Relaxed structures from a DFT study of the gas-phase ligand exchange MoCp(CO)2(NO) + AlCl3 → MoCl(CO)2(NO) + AlCpCl2

They can include metastable forms and fragments. Learned potentials proposed many of the starting structures.

A free molecule (7 C, 5 H, 1 Mo, 1 N and 3 O atoms, singlet), relaxed in ωB97X-D3(BJ):
17
pbc="F F F"
Mo 0.703 -0.044 -0.03
C -1.351 1.133 -0.259
H -1.398 2.113 -0.734
C -1.135 0.892 1.127
H -1.008 1.651 1.898
C -1.143 -0.521 1.327
H -1.011 -1.031 2.281
C -1.354 -1.149 0.068
H -1.443 -2.22 -0.109
C -1.488 -0.116 -0.918
H -1.681 -0.264 -1.98
C 1.706 1.452 -0.889
O 2.263 2.334 -1.361
C 1.493 -1.311 -1.347
O 1.922 -2.068 -2.093
N 2.044 -0.328 1.118
O 2.882 -0.521 1.902

A free molecule (2 C, 1 Cl, 1 Mo, 1 N and 3 O atoms, singlet), relaxed in ωB97X-D3(BJ):
8
pbc="F F F"
Mo -0.738 0.258 0.273
C -0.162 -1.539 -0.292
O 0.166 -2.581 -0.63
C 1.052 0.509 1.056
O 2.091 0.667 1.506
Cl -2.608 0.489 1.605
N -0.082 0.875 -1.256
O 0.282 1.322 -2.263

The reactants' complex (1 Al, 7 C, 3 Cl, 5 H, 1 Mo, 1 N and 3 O atoms, singlet), relaxed in ωB97X-D3(BJ):
21
pbc="F F F"
Mo 0.637 0.557 0.575
C -1.548 0.941 -0.212
H -1.756 1.155 -1.26
C -1.307 1.89 0.818
H -1.284 2.973 0.695
C -1.103 1.189 2.041
H -0.917 1.637 3.016
C -1.219 -0.207 1.761
H -1.121 -1.016 2.485
C -1.493 -0.363 0.374
H -1.649 -1.305 -0.151
C 1.768 2.2 0.191
O 2.398 3.122 -0.026
C 1.244 -0.286 -1.013
O 1.512 -0.892 -1.998
N 1.952 -0.236 1.52
O 2.751 -0.785 2.145
Al 0.478 -2.418 -2.661
Cl 0.293 -3.563 -0.901
Cl -1.302 -1.418 -3.202
Cl 1.667 -3.176 -4.2

An intermediate (1 Al, 7 C, 3 Cl, 5 H, 1 Mo, 1 N and 3 O atoms, singlet), relaxed in ωB97X-D3(BJ):
21
pbc="F F F"
Mo -0.612 1.314 0.002
C 0.664 -2.431 -0.179
H 0.373 -3.467 0.014
C 1.161 -1.506 0.85
H 1.91 -1.851 1.577
C 1.432 -0.248 0.117
H 2.055 0.558 0.507
C 1.046 -0.42 -1.208
H 1.256 0.272 -2.024
C 0.545 -1.771 -1.37
H 0.137 -2.179 -2.296
C -1.243 1.325 -1.887
O -1.603 1.356 -2.971
C -2.111 2.565 0.486
O -2.942 3.301 0.741
N 0.428 2.697 -0.347
O 1.114 3.604 -0.589
Al -0.431 -1.063 1.959
Cl -0.146 1.026 2.56
Cl -0.951 -2.366 3.513
Cl -2.083 -0.714 0.545
